Relaxed structures: Fm-3m CeO2(110) on F-43m ZnS(110)

1 cell of CeO2(110) on 1 of ZnS(110), with [1-10] along [1-10]; the film is strained by −0.9% and −0.9% in the plane and +1.1% along its normal. The learned potential PET-MAD placed the film on the substrate, for up to three pairs of terminations. DFT then relaxed up to 6 Å on each side of the interface, with the rest of the substrate held and the rest of the film rigid, and the same atoms of each slab alone.

The interface (10 Ce, 20 O, 10 S and 10 Zn atoms), relaxed in r2SCAN+rVV10:
50
Lattice="3.7975 0 0 0 5.3705 0 0 0 50.4" pbc="T T F"
S 3.796 4.121 6.894
Zn 1.896 3.067 7.459
Zn 0.002 5.366 8.834
S 1.9 1.343 8.936
Zn 1.9 2.696 10.842
S 0.001 4.047 10.793
Zn 0 0 12.713
S 1.899 1.343 12.713
Zn 1.899 2.685 14.611
S 0 4.028 14.611
Zn 0 0 16.51
S 1.899 1.343 16.51
Zn 1.899 2.685 18.409
S 0 4.028 18.409
S 1.901 1.322 20.275
Zn 0.002 5.351 20.334
Zn 1.903 2.694 22.125
S 0.004 4.028 22.254
S 1.904 1.333 23.986
Zn 0.005 0.069 24.18
O 0.006 4.476 25.902
Ce 1.904 3.09 26.247
O 0.006 1.912 26.401
O 1.905 4.441 28.031
Ce 0.006 0.458 28.065
O 1.905 1.758 28.16
O 0.006 1.785 30.045
Ce 1.905 3.121 30.045
O 0.006 4.476 30.013
Ce 0.006 0.443 31.966
O 1.905 1.789 31.967
O 1.905 4.466 31.966
O 0.006 1.781 33.903
Ce 1.905 3.128 33.903
O 0.006 4.475 33.904
Ce 0.006 0.443 35.841
O 1.905 1.789 35.841
O 1.905 4.466 35.84
O 0.006 1.781 37.777
Ce 1.905 3.128 37.778
O 0.006 4.475 37.778
Ce 0.006 0.442 39.663
O 1.904 1.784 39.706
O 1.905 4.466 39.704
O 0.006 1.772 41.638
O 0.008 4.478 41.637
Ce 1.905 3.124 41.74
Ce 0.007 0.437 43.41
O 1.898 1.715 43.534
O 1.905 4.517 43.535

The strained slab of Fm-3m CeO2(110) alone (10 Ce and 20 O atoms), relaxed in r2SCAN+rVV10:
30
Lattice="3.7975 0 0 0 5.3705 0 0 0 30.72" pbc="T T F"
O 0.009 1.86 6.677
O 0.008 4.424 6.684
Ce 1.905 3.139 6.811
Ce 0.009 0.454 8.505
O 1.907 1.805 8.585
O 1.907 4.471 8.586
O 0.008 1.798 10.52
Ce 1.907 3.142 10.549
O 0.009 4.488 10.519
Ce 0.009 0.459 12.455
O 1.907 1.805 12.455
O 1.907 4.482 12.454
O 0.009 1.797 14.391
Ce 1.907 3.144 14.392
O 0.008 4.491 14.393
Ce 0.009 0.459 16.329
O 1.907 1.805 16.33
O 1.907 4.482 16.329
O 0.009 1.797 18.266
Ce 1.907 3.144 18.266
O 0.008 4.491 18.267
Ce 0.009 0.458 20.152
O 1.907 1.8 20.194
O 1.907 4.482 20.193
O 0.009 1.788 22.127
O 0.01 4.494 22.125
Ce 1.908 3.14 22.229
Ce 0.01 0.453 23.898
O 1.9 1.731 24.022
O 1.907 4.533 24.023
